Relaxed point defects in GeTi3O8 (P2/m)

Each is one defect in a periodic cell, named by the atoms that it adds and removes. Nearby atoms may have rearranged, and its site needn't be the most stable one. Unless it was free, the lattice is the bulk crystal's, which may come from another functional.

Ti in place of one O atom (Ge8O63Ti25, charge +4), loosely relaxed in r2SCAN:
96
Lattice="0.0444 5.8541 -9.1114 -0.0444 5.8541 9.1114 9.1264 5.8541 0.0034" pbc="T T T"
Ti 7 10.264 -6.894
Ti 2.27 7.316 -6.803
O 3.131 5.842 -5.908
O 3.144 8.756 -5.903
O 7.873 8.814 -5.869
O 7.84 11.666 -5.919
O 5.464 10.156 -5.555
O 0.913 4.374 -5.396
O 0.882 7.31 -5.434
O 5.407 7.287 -5.368
Ge 0.055 5.83 -4.568
Ge 0.045 8.787 -4.562
Ge 0.046 2.922 -4.515
Ti 4.466 5.758 -4.466
Ti 4.523 8.814 -4.472
O 3.693 10.289 -3.682
O 8.304 13.162 -3.728
O 3.689 7.308 -3.609
O 8.305 10.255 -3.649
O 5.988 11.597 -3.327
O 1.333 2.924 -3.173
O 1.36 5.877 -3.195
O 1.377 8.768 -3.209
O 5.98 8.78 -3.147
Ti 6.772 13.084 -2.694
Ti 2.284 10.217 -2.373
Ti 6.892 7.313 -2.281
Ti 2.148 4.441 -2.246
Ti 2.295 7.321 -2.227
Ti 6.924 10.209 -2.245
O 3.083 2.945 -1.362
O 3.14 5.817 -1.361
O 3.166 8.824 -1.394
O 7.792 8.754 -1.359
O 3.126 11.714 -1.395
O 7.583 11.807 -1.402
O 7.75 14.494 -1.127
O 5.409 13.14 -1.026
O 0.887 1.493 -0.882
O 5.464 4.327 -0.859
O 0.794 4.461 -0.854
O 5.456 7.295 -0.9
O 0.937 7.379 -0.851
O 0.917 10.348 -0.948
O 5.447 10.266 -0.867
Ge 0.219 8.925 -0.128
Ge 0.034 0.058 -0.028
Ge 0.018 2.925 -0.007
Ti 4.352 2.984 -0.045
Ti 4.571 5.87 0.025
Ti 4.6 8.757 -0.018
Ti 4.349 11.627 -0.021
Ti 6.908 13.128 0.033
Ge 0.017 5.884 0.141
O 8.331 16.118 0.832
O 3.673 7.305 0.904
O 8.281 7.319 0.873
O 3.67 10.217 0.944
O 8.238 10.152 0.893
O 3.735 13.165 0.943
O 3.705 4.376 0.966
O 1.366 2.928 1.339
O 1.364 11.703 1.335
O 6.215 11.865 1.318
O 6.324 14.404 1.302
O 1.362 5.84 1.407
O 6.026 5.831 1.381
O 1.277 8.755 1.367
O 5.986 8.751 1.395
Ti 6.934 7.308 2.243
Ti 2.201 4.353 2.322
Ti 2.214 7.309 2.298
Ti 6.884 10.184 2.252
Ti 2.192 10.261 2.313
Ti 6.845 13.141 2.822
O 3.123 5.852 3.156
O 3.11 8.778 3.158
O 7.771 8.784 3.211
O 7.819 11.623 3.244
O 5.475 7.324 3.639
O 5.395 10.29 3.625
O 0.865 4.384 3.718
O 0.854 7.306 3.715
Ti 4.566 5.831 4.373
Ti 4.505 8.765 4.489
Ge -0.004 5.828 4.603
O 3.668 7.309 5.443
O 8.167 13.154 5.368
O 3.605 10.185 5.486
O 8.263 10.204 5.488
O 1.319 5.874 5.905
O 5.965 8.828 5.906
O 5.943 11.658 5.986
Ti 2.219 7.32 6.75
Ti 6.825 10.279 6.868
O 7.752 11.713 7.761

Ti in place of one O atom (Ge8O63Ti25, charge +6), loosely relaxed in r2SCAN:
96
Lattice="0.0444 5.8541 -9.1114 -0.0444 5.8541 9.1114 9.1264 5.8541 0.0034" pbc="T T T"
O 1.334 5.842 -7.778
O 5.83 8.629 -7.631
Ti 1.826 7.316 -6.782
Ti 6.849 10.289 -6.817
O 3.313 8.582 -6.241
O 7.798 11.679 -5.909
O 0.964 4.432 -5.408
O 5.457 10.193 -5.417
O 0.819 7.316 -5.32
O 5.633 7.318 -5.331
Ge 9.099 11.666 -4.516
Ti 4.588 5.756 -4.282
Ti 4.591 8.88 -4.28
O 3.627 7.318 -3.721
O 8.278 10.203 -3.719
O 3.626 10.28 -3.652
O 8.219 13.171 -3.705
O 1.352 2.917 -3.183
O 1.294 5.846 -3.165
O 1.294 8.788 -3.166
O 6.002 5.853 -3.122
O 6.003 8.781 -3.122
O 5.975 11.686 -3.128
Ti 2.202 7.318 -2.261
Ti 6.968 7.317 -2.279
Ti 7.005 10.266 -2.314
Ti 6.883 13.171 -2.326
Ti 2.18 4.396 -2.245
Ti 2.18 10.235 -2.244
O 3.15 2.914 -1.362
O 3.145 5.853 -1.416
O 3.145 8.781 -1.415
O 7.817 8.771 -1.38
O 3.15 11.719 -1.362
O 7.801 11.721 -1.37
O 7.8 14.622 -1.37
O 0.857 4.372 -0.852
O 5.55 4.505 -0.938
O 5.47 7.318 -0.888
O 5.551 10.126 -0.939
O 0.857 10.262 -0.853
O 0.856 1.462 -0.845
O 0.881 7.318 -0.844
O 5.388 13.17 -0.826
Ti 4.689 11.501 -0.274
Ge 0.012 5.828 -0.028
Ge 9.074 5.848 -0.005
Ti 4.513 5.92 -0.006
Ti 4.512 8.717 -0.003
Ge 0.011 8.807 -0.028
Ge 9.075 8.786 -0.005
O 3.694 4.346 0.821
O 3.692 10.288 0.822
O 8.186 10.268 0.842
O 8.286 13.171 0.82
O 8.185 16.074 0.842
O 3.636 7.317 0.893
O 8.247 7.316 0.891
O 1.29 2.937 1.333
O 1.337 5.824 1.348
O 1.337 8.809 1.348
O 5.945 5.856 1.417
O 5.945 8.777 1.418
O 5.786 11.858 1.48
Ti 2.267 4.427 2.225
Ti 2.265 10.208 2.227
Ti 2.22 7.317 2.301
Ti 6.87 7.316 2.259
Ti 6.806 10.199 2.293
Ti 4.623 13.17 2.339
Ti 7.287 13.169 2.338
O 3.269 11.905 2.872
O 3.139 5.839 3.122
O 3.139 8.794 3.122
O 7.754 8.809 3.201
O 7.853 11.649 3.168
O 7.853 14.692 3.167
O 0.92 4.346 3.702
O 0.857 7.317 3.66
O 5.449 7.317 3.671
O 5.412 10.294 3.695
Ti 4.545 5.891 4.546
Ti 4.548 8.744 4.544
Ge 0.051 5.847 4.558
Ge 0.049 8.785 4.56
Ge 9.055 8.82 4.594
O 3.632 7.317 5.44
O 8.234 10.284 5.392
O 8.235 13.17 5.366
O 3.581 10.208 5.459
O 1.309 5.862 5.928
O 5.93 8.801 5.983
Ti 6.961 10.223 6.796
Ti 2.176 7.316 6.87
O 7.773 11.717 7.729
Ti 4.643 8.982 8.839

Ti in place of one O atom (Ge8O63Ti25, charge +3, atomic moments summing to 0.9 μB), loosely relaxed in r2SCAN:
96
Lattice="0.0444 5.8541 -9.1114 -0.0444 5.8541 9.1114 9.1264 5.8541 0.0034" pbc="T T T"
Ti 6.946 10.264 -6.875
Ti 2.285 7.308 -6.8
O 3.139 5.857 -5.901
O 3.141 8.758 -5.899
O 7.861 8.81 -5.879
O 7.822 11.671 -5.913
O 5.443 10.17 -5.512
O 0.913 4.375 -5.401
O 0.879 7.309 -5.437
O 5.401 7.312 -5.37
Ge 0.044 5.829 -4.573
Ge 0.046 2.924 -4.523
Ti 4.507 5.784 -4.444
Ti 4.508 8.838 -4.44
O 8.303 10.252 -3.654
O 8.282 13.164 -3.745
O 3.686 7.311 -3.608
O 3.657 10.283 -3.642
O 5.977 11.602 -3.277
O 1.341 2.912 -3.175
O 1.357 5.858 -3.204
O 1.358 8.759 -3.204
O 5.987 8.791 -3.141
Ti 6.731 13.165 -2.713
Ti 2.205 4.416 -2.28
Ti 6.891 7.309 -2.295
Ti 2.204 10.204 -2.284
Ti 2.268 7.308 -2.242
Ti 6.928 10.222 -2.236
O 3.101 2.929 -1.361
O 3.152 5.812 -1.375
O 3.151 8.807 -1.378
O 7.8 8.758 -1.356
O 3.1 11.69 -1.363
O 7.634 11.822 -1.373
O 7.632 14.506 -1.375
O 5.399 13.163 -1.022
O 0.882 1.456 -0.868
O 0.838 4.406 -0.874
O 5.463 4.354 -0.874
O 0.948 7.308 -0.867
O 5.464 7.308 -0.896
O 0.837 10.212 -0.877
O 5.462 10.264 -0.875
Ge 0.021 2.901 -0.009
Ti 4.411 2.962 -0.037
Ti 4.582 5.858 -0.006
Ti 4.582 8.761 -0.011
Ti 4.409 11.656 -0.037
Ti 7.038 13.163 -0.014
Ge 0.103 5.834 0.068
Ge 0.104 8.783 0.065
O 3.681 7.309 0.905
O 8.278 7.308 0.876
O 8.266 10.178 0.874
O 3.729 13.163 0.946
O 8.266 16.148 0.872
O 3.71 4.372 0.955
O 3.708 10.245 0.953
O 1.363 2.925 1.342
O 1.363 11.693 1.339
O 6.247 11.891 1.285
O 6.248 14.436 1.285
O 1.364 5.848 1.405
O 5.999 5.852 1.396
O 1.364 8.768 1.403
O 5.998 8.768 1.395
Ti 6.926 7.311 2.246
Ti 6.898 10.211 2.237
Ti 2.221 4.345 2.313
Ti 2.249 7.308 2.304
Ti 2.216 10.273 2.309
Ti 6.804 13.164 2.769
O 3.131 5.841 3.166
O 3.129 8.778 3.165
O 7.777 8.804 3.197
O 7.816 11.664 3.231
O 5.398 10.307 3.599
O 0.87 4.39 3.711
O 0.868 7.31 3.719
O 5.478 7.312 3.664
Ti 4.528 5.841 4.449
Ti 4.523 8.78 4.45
Ge 0 2.935 4.538
Ge 0.001 5.84 4.588
O 8.19 13.163 5.383
O 3.659 7.312 5.458
O 3.612 10.195 5.469
O 8.257 10.22 5.457
O 5.93 8.873 5.834
O 1.297 5.855 5.934
O 5.94 11.684 5.969
Ti 2.218 7.31 6.775
Ti 6.88 10.252 6.875
O 7.755 11.714 7.755
Ge -0.024 5.863 9.1

Ti in place of one O atom (Ge8O63Ti25, charge +5, atomic moments summing to 0.7 μB), loosely relaxed in r2SCAN:
96
Lattice="0.0444 5.8541 -9.1114 -0.0444 5.8541 9.1114 9.1264 5.8541 0.0034" pbc="T T T"
Ti 6.994 10.276 -6.879
Ti 2.259 7.318 -6.807
O 3.13 5.843 -5.91
O 3.134 8.775 -5.908
O 7.875 8.829 -5.863
O 7.842 11.675 -5.917
O 5.463 10.171 -5.526
O 0.911 4.374 -5.392
O 0.888 7.31 -5.432
O 5.401 7.305 -5.363
Ge 0.059 5.828 -4.565
Ge 0.053 8.791 -4.563
Ge 0.043 2.928 -4.505
Ti 4.486 5.764 -4.504
Ti 4.499 8.833 -4.49
O 3.692 10.294 -3.661
O 8.324 13.162 -3.721
O 3.685 7.309 -3.606
O 8.304 10.264 -3.632
O 6.017 11.643 -3.259
O 1.351 2.912 -3.191
O 1.369 5.868 -3.194
O 1.371 8.755 -3.198
O 5.981 8.8 -3.137
Ti 6.833 13.138 -2.657
Ti 2.263 10.207 -2.36
Ti 2.23 4.42 -2.318
Ti 2.326 7.31 -2.251
Ti 6.898 7.31 -2.272
Ti 6.885 10.191 -2.25
O 3.103 2.924 -1.38
O 3.137 5.819 -1.363
O 3.137 8.806 -1.371
O 7.788 8.76 -1.354
O 3.112 11.703 -1.391
O 7.678 11.81 -1.241
O 7.721 14.492 -1.148
O 5.404 13.149 -1.016
O 0.884 1.469 -0.89
O 5.451 4.327 -0.857
O 0.862 4.358 -0.913
O 5.451 7.304 -0.903
O 0.895 10.319 -0.944
O 5.443 10.28 -0.863
O 0.863 7.32 -0.822
Ge 0.182 8.908 -0.109
Ge 0.029 0.04 -0.026
Ge 0.023 2.897 -0.017
Ti 4.326 2.999 -0.026
Ge 0.11 5.764 -0.042
Ti 4.581 5.875 0.021
Ti 4.593 8.75 -0.001
Ti 4.32 11.618 -0.019
Ti 6.841 13.152 0.058
O 8.277 10.207 0.847
O 8.312 16.113 0.834
O 3.674 7.308 0.909
O 8.281 7.314 0.867
O 3.733 13.164 0.948
O 3.676 4.397 0.959
O 3.667 10.212 0.953
O 1.358 2.925 1.337
O 1.36 11.7 1.333
O 6.247 11.882 1.333
O 6.288 14.426 1.327
O 6.024 5.837 1.383
O 1.292 5.86 1.379
O 1.272 8.756 1.364
O 6.012 8.772 1.384
Ti 6.934 7.312 2.239
Ti 2.183 4.367 2.32
Ti 2.187 7.309 2.293
Ti 6.909 10.195 2.252
Ti 2.182 10.259 2.316
Ti 6.852 13.158 2.847
O 3.113 5.851 3.152
O 3.106 8.775 3.154
O 7.79 8.795 3.198
O 7.828 11.636 3.246
O 5.476 7.318 3.629
O 5.413 10.299 3.604
O 0.866 4.389 3.722
O 0.85 7.309 3.719
Ti 4.552 5.845 4.405
Ti 4.509 8.749 4.457
Ge -0.005 5.832 4.608
O 3.673 7.311 5.432
O 8.161 13.161 5.369
O 3.635 10.185 5.471
O 8.26 10.204 5.487
O 1.315 5.864 5.909
O 5.979 8.813 5.891
O 5.94 11.665 5.981
Ti 2.208 7.311 6.757
Ti 6.815 10.286 6.861
O 7.744 11.713 7.761

Ge in place of one O atom (Ge9O63Ti24, charge +4), loosely relaxed in r2SCAN:
96
Lattice="0.0444 5.8541 -9.1114 -0.0444 5.8541 9.1114 9.1264 5.8541 0.0034" pbc="T T T"
Ti 6.848 10.256 -6.855
Ti 1.908 7.333 -6.789
O 3.257 5.971 -6.057
O 3.21 8.661 -6.033
O 7.873 8.827 -5.904
O 7.804 11.683 -5.903
O 5.451 7.312 -5.552
O 5.462 10.223 -5.453
O 0.945 4.421 -5.404
O 0.814 7.315 -5.36
Ge 9.106 11.672 -4.523
Ti 4.567 5.793 -4.392
Ti 4.566 8.836 -4.431
O 3.653 10.245 -3.657
O 8.289 10.215 -3.692
O 8.245 13.168 -3.686
O 3.682 7.315 -3.642
O 1.361 2.923 -3.188
O 1.323 5.854 -3.181
O 1.319 8.773 -3.182
O 6.016 8.769 -3.19
O 5.992 11.692 -3.14
Ti 2.202 4.404 -2.25
Ti 6.927 7.32 -2.287
Ti 2.194 10.222 -2.266
Ti 6.967 10.248 -2.314
Ti 6.91 13.171 -2.297
Ti 2.229 7.315 -2.249
O 3.143 2.915 -1.358
O 3.133 5.842 -1.377
O 3.127 8.789 -1.378
O 7.796 8.771 -1.366
O 3.142 11.713 -1.38
O 7.797 11.707 -1.352
O 7.8 14.63 -1.352
O 0.858 1.463 -0.859
O 0.858 4.374 -0.863
O 5.503 4.452 -0.927
O 5.446 7.316 -0.899
O 5.508 10.156 -0.938
O 0.861 10.26 -0.866
O 5.421 13.172 -0.876
O 0.878 7.315 -0.848
Ti 4.644 11.567 -0.257
Ge 0.019 5.831 -0.006
Ti 4.53 5.903 0.014
Ge 9.094 5.85 -0.004
Ti 4.522 8.734 0.03
Ge 0.02 8.803 -0.009
Ge 9.089 8.784 -0.005
O 3.708 4.339 0.89
O 3.653 7.312 0.912
O 8.264 7.317 0.892
O 3.707 10.303 0.868
O 8.219 10.256 0.857
O 8.307 13.17 0.861
O 8.227 16.087 0.857
O 1.319 2.941 1.334
O 1.328 11.702 1.337
O 1.35 5.825 1.359
O 5.97 5.861 1.397
O 1.352 8.808 1.353
O 5.964 8.772 1.404
O 5.908 11.806 1.448
O 5.939 14.529 1.437
Ge 4.46 13.063 2.001
Ti 2.299 4.402 2.3
Ti 2.189 7.311 2.285
Ti 6.896 7.308 2.289
Ti 2.287 10.224 2.283
Ti 6.813 10.217 2.272
Ti 7.197 13.18 2.346
O 3.14 8.783 3.145
O 3.134 5.856 3.157
O 7.759 8.8 3.211
O 7.823 11.665 3.204
O 0.891 4.36 3.711
O 0.858 7.319 3.679
O 5.447 7.311 3.668
O 5.424 10.267 3.669
Ti 4.562 8.756 4.549
Ge 0.027 5.849 4.563
Ti 4.55 5.876 4.563
Ge 0.032 8.784 4.564
Ge 9.058 8.814 4.59
O 8.24 10.27 5.422
O 8.245 13.171 5.397
O 3.643 7.318 5.458
O 3.609 10.23 5.46
O 1.314 5.859 5.92
O 5.97 11.714 5.936
O 5.955 8.792 5.965
Ti 2.178 7.322 6.849
Ti 6.923 10.236 6.807
O 7.751 11.715 7.748
Ti 4.605 8.916 8.923

Ge in place of one O atom (Ge9O63Ti24, charge +6), loosely relaxed in r2SCAN:
96
Lattice="0.0444 5.8541 -9.1114 -0.0444 5.8541 9.1114 9.1264 5.8541 0.0034" pbc="T T T"
O 5.749 8.574 -7.632
Ti 1.803 7.319 -6.834
Ge 4.622 7.311 -6.791
Ti 6.846 10.31 -6.795
O 3.32 8.548 -6.299
O 7.786 11.683 -5.921
O 0.966 4.44 -5.424
O 0.819 7.318 -5.351
O 5.453 10.192 -5.44
O 5.616 7.316 -5.331
Ge 9.101 11.671 -4.53
Ti 4.61 5.786 -4.299
Ti 4.618 8.853 -4.304
O 3.619 7.321 -3.728
O 8.276 10.204 -3.733
O 3.624 10.26 -3.669
O 8.215 13.172 -3.725
O 1.347 2.921 -3.193
O 1.288 5.852 -3.176
O 1.288 8.784 -3.176
O 5.974 11.678 -3.151
O 6.004 5.85 -3.123
O 6.008 8.786 -3.126
Ti 2.178 4.403 -2.26
Ti 2.191 7.317 -2.27
Ti 6.979 7.317 -2.287
Ti 2.177 10.233 -2.261
Ti 7.008 10.279 -2.319
Ti 6.864 13.175 -2.348
O 3.131 2.916 -1.367
O 3.143 5.855 -1.428
O 3.14 8.78 -1.426
O 7.81 8.773 -1.389
O 3.133 11.719 -1.371
O 7.792 11.733 -1.385
O 7.793 14.613 -1.385
O 0.843 4.38 -0.865
O 5.544 4.484 -0.941
O 5.468 7.319 -0.908
O 5.544 10.146 -0.941
O 0.845 10.257 -0.865
O 5.377 13.175 -0.877
O 0.846 1.464 -0.85
O 0.87 7.319 -0.846
Ti 4.673 11.524 -0.281
Ge 9.058 5.842 -0.011
Ti 4.513 5.924 -0.032
Ti 4.502 8.718 -0.023
Ge 9.056 8.794 -0.011
Ge 9.121 11.688 -0.027
Ge 9.122 14.658 -0.026
O 3.677 4.363 0.805
O 3.678 10.275 0.8
O 8.159 10.281 0.83
O 8.263 13.173 0.829
O 8.162 16.064 0.831
O 3.634 7.315 0.878
O 8.241 7.317 0.891
O 1.275 2.96 1.318
O 1.33 5.827 1.339
O 1.333 8.808 1.342
O 1.279 11.678 1.316
O 5.935 5.853 1.4
O 5.932 8.784 1.403
O 5.704 11.909 1.478
Ti 2.278 4.437 2.19
Ti 6.825 7.318 2.24
Ti 2.272 10.206 2.2
Ti 2.216 7.315 2.284
Ti 6.803 10.184 2.313
Ti 7.247 13.173 2.354
O 3.276 11.935 2.822
O 3.135 5.841 3.113
O 3.136 8.795 3.107
O 7.843 11.648 3.149
O 7.741 8.808 3.188
O 7.844 14.696 3.151
O 0.922 4.34 3.688
O 0.862 7.319 3.651
O 5.432 7.316 3.664
O 5.409 10.3 3.674
Ge 0.055 5.845 4.538
Ti 4.514 5.884 4.546
Ge 0.051 8.788 4.542
Ti 4.526 8.757 4.539
Ge 9.057 8.82 4.579
O 3.624 7.32 5.436
O 3.579 10.226 5.441
O 8.23 10.286 5.377
O 8.232 13.17 5.35
O 1.303 5.86 5.917
O 5.932 8.813 5.956
Ti 6.964 10.214 6.791
Ti 2.151 7.317 6.867
O 7.767 11.716 7.722
Ti 4.625 8.969 8.839

Ge in place of one O atom (Ge9O63Ti24, charge +5, atomic moments summing to 0.7 μB), loosely relaxed in r2SCAN:
96
Lattice="0.0444 5.8541 -9.1114 -0.0444 5.8541 9.1114 9.1264 5.8541 0.0034" pbc="T T T"
Ti 1.849 7.319 -6.821
Ti 6.842 10.288 -6.823
O 3.294 8.6 -6.176
O 7.791 11.681 -5.92
O 5.524 7.318 -5.452
O 0.955 4.434 -5.418
O 0.815 7.317 -5.364
O 5.456 10.213 -5.45
Ge 9.097 11.672 -4.533
Ti 4.587 5.795 -4.367
Ti 4.589 8.843 -4.369
O 3.643 7.319 -3.686
O 8.276 10.209 -3.719
O 3.629 10.252 -3.674
O 8.224 13.172 -3.716
O 1.348 2.922 -3.195
O 1.297 5.856 -3.183
O 1.298 8.779 -3.183
O 6.004 8.776 -3.166
O 5.977 11.686 -3.155
Ti 2.185 4.404 -2.263
Ti 2.201 7.317 -2.269
Ti 6.955 7.318 -2.298
Ti 2.184 10.231 -2.263
Ti 6.978 10.267 -2.322
Ti 6.878 13.173 -2.336
O 3.132 2.917 -1.374
O 3.131 5.849 -1.406
O 3.129 8.786 -1.405
O 7.795 8.773 -1.384
O 3.133 11.718 -1.375
O 7.789 11.721 -1.379
O 7.789 14.623 -1.38
O 0.844 1.464 -0.86
O 0.845 4.378 -0.871
O 5.518 4.469 -0.944
O 0.867 7.318 -0.851
O 5.451 7.319 -0.913
O 5.517 10.166 -0.942
O 0.846 10.259 -0.87
O 5.398 13.173 -0.882
Ti 4.654 11.553 -0.248
Ge 9.067 5.846 -0.014
Ti 4.516 5.912 -0.02
Ti 4.509 8.729 -0.014
Ge 9.066 8.79 -0.014
Ge 9.124 11.688 -0.024
Ge 9.124 14.657 -0.023
O 3.687 4.349 0.838
O 3.685 10.288 0.837
O 8.183 10.27 0.835
O 8.276 13.172 0.84
O 8.184 16.074 0.836
O 3.641 7.317 0.885
O 8.248 7.318 0.885
O 1.296 2.948 1.319
O 1.335 5.827 1.341
O 1.335 8.809 1.341
O 1.296 11.688 1.32
O 5.948 5.86 1.393
O 5.946 8.776 1.394
O 5.813 11.86 1.466
O 5.812 14.483 1.466
Ge 4.502 13.17 2.142
Ti 2.286 4.421 2.228
Ti 2.282 10.216 2.233
Ti 2.194 7.319 2.27
Ti 6.853 7.318 2.257
Ti 6.799 10.203 2.286
Ti 7.216 13.172 2.351
O 3.249 11.888 2.937
O 3.131 5.848 3.122
O 3.132 8.788 3.121
O 7.747 8.809 3.19
O 7.834 11.653 3.172
O 7.834 14.691 3.172
O 0.911 4.347 3.693
O 0.861 7.318 3.659
O 5.434 7.317 3.66
O 5.412 10.278 3.662
Ge 0.042 5.847 4.543
Ti 4.522 5.882 4.542
Ge 0.04 8.787 4.545
Ti 4.528 8.757 4.538
Ge 9.053 8.818 4.577
O 3.625 7.319 5.44
O 3.585 10.237 5.437
O 8.232 10.279 5.391
O 8.235 13.171 5.364
O 1.304 5.859 5.915
O 5.959 11.713 5.946
O 5.934 8.804 5.954
Ti 6.935 10.224 6.788
Ti 2.159 7.318 6.858
O 7.752 11.716 7.726
Ti 4.61 8.939 8.866

Ge in place of one Ti atom (Ge9O64Ti23, charge -1, atomic moments summing to 0.9 μB), loosely relaxed in r2SCAN:
96
Lattice="0.0444 5.8541 -9.1114 -0.0444 5.8541 9.1114 9.1264 5.8541 0.0034" pbc="T T T"
O 1.365 5.853 -7.757
Ti 2.29 7.311 -6.853
Ti 6.921 10.23 -6.832
O 3.166 5.852 -5.944
O 3.168 8.776 -5.948
O 7.821 11.706 -5.916
O 5.481 7.316 -5.458
O 5.479 10.243 -5.457
O 0.9 4.394 -5.422
O 0.9 7.311 -5.421
Ge 0.022 2.936 -4.558
Ti 4.585 8.778 -4.555
Ge 9.147 11.706 -4.554
Ge 9.146 14.621 -4.552
O 3.689 7.315 -3.653
O 3.688 10.242 -3.653
O 8.268 10.247 -3.689
O 8.268 13.164 -3.689
O 1.345 2.928 -3.198
O 1.347 5.852 -3.195
O 1.345 8.777 -3.197
O 6.002 8.783 -3.161
O 6.001 11.706 -3.167
Ti 2.248 4.376 -2.278
Ti 2.248 7.328 -2.278
Ti 6.903 7.319 -2.286
Ti 2.258 10.258 -2.26
Ti 6.88 10.25 -2.259
Ti 6.877 13.163 -2.256
O 3.145 2.935 -1.378
O 3.141 5.852 -1.386
O 3.145 8.77 -1.378
O 7.796 8.781 -1.351
O 7.804 11.706 -1.353
O 7.795 14.633 -1.35
O 3.188 11.706 -1.344
O 0.869 1.461 -0.86
O 0.871 4.389 -0.859
O 5.459 4.383 -0.905
O 0.872 7.316 -0.86
O 5.459 7.321 -0.905
O 0.869 10.245 -0.859
O 5.447 10.287 -0.892
O 5.448 13.125 -0.893
Ti 4.561 2.925 0.002
Ge 0.003 5.853 -0.002
Ti 4.561 5.854 0.002
Ge 9.121 5.853 0.004
Ti 4.565 8.782 -0.002
Ge 9.125 8.779 0.002
Ge 4.561 11.707 0.001
Ge 9.125 14.633 0.002
O 3.665 4.382 0.906
O 3.665 7.321 0.906
O 8.252 7.316 0.861
O 8.255 10.244 0.86
O 3.676 10.287 0.893
O 3.676 13.126 0.894
O 8.254 13.168 0.861
O 8.252 16.097 0.86
O 5.935 11.706 1.344
O 1.328 2.925 1.352
O 1.325 5.852 1.359
O 5.983 5.852 1.387
O 1.328 8.781 1.351
O 5.978 8.77 1.379
O 5.979 14.643 1.379
Ti 2.221 4.386 2.288
Ti 2.223 7.321 2.285
Ti 6.877 7.329 2.28
Ti 2.247 10.249 2.258
Ti 6.865 10.26 2.26
Ti 6.865 13.153 2.26
O 3.116 5.852 3.168
O 3.123 8.783 3.163
O 7.778 8.777 3.199
O 7.779 11.706 3.198
O 7.778 14.635 3.198
O 0.851 4.384 3.694
O 0.852 7.319 3.694
O 5.435 7.315 3.654
O 5.436 10.242 3.654
Ti 4.537 5.853 4.558
Ti 4.54 8.778 4.556
Ti 4.541 11.707 4.555
Ge 9.103 11.705 4.558
O 8.227 10.238 5.419
O 8.228 13.174 5.418
O 3.643 7.316 5.459
O 3.645 10.243 5.458
O 1.3 5.852 5.914
O 5.957 8.776 5.949
O 5.963 11.707 5.944
Ti 6.857 10.239 6.828
Ti 2.214 7.299 6.853
O 7.755 11.707 7.754
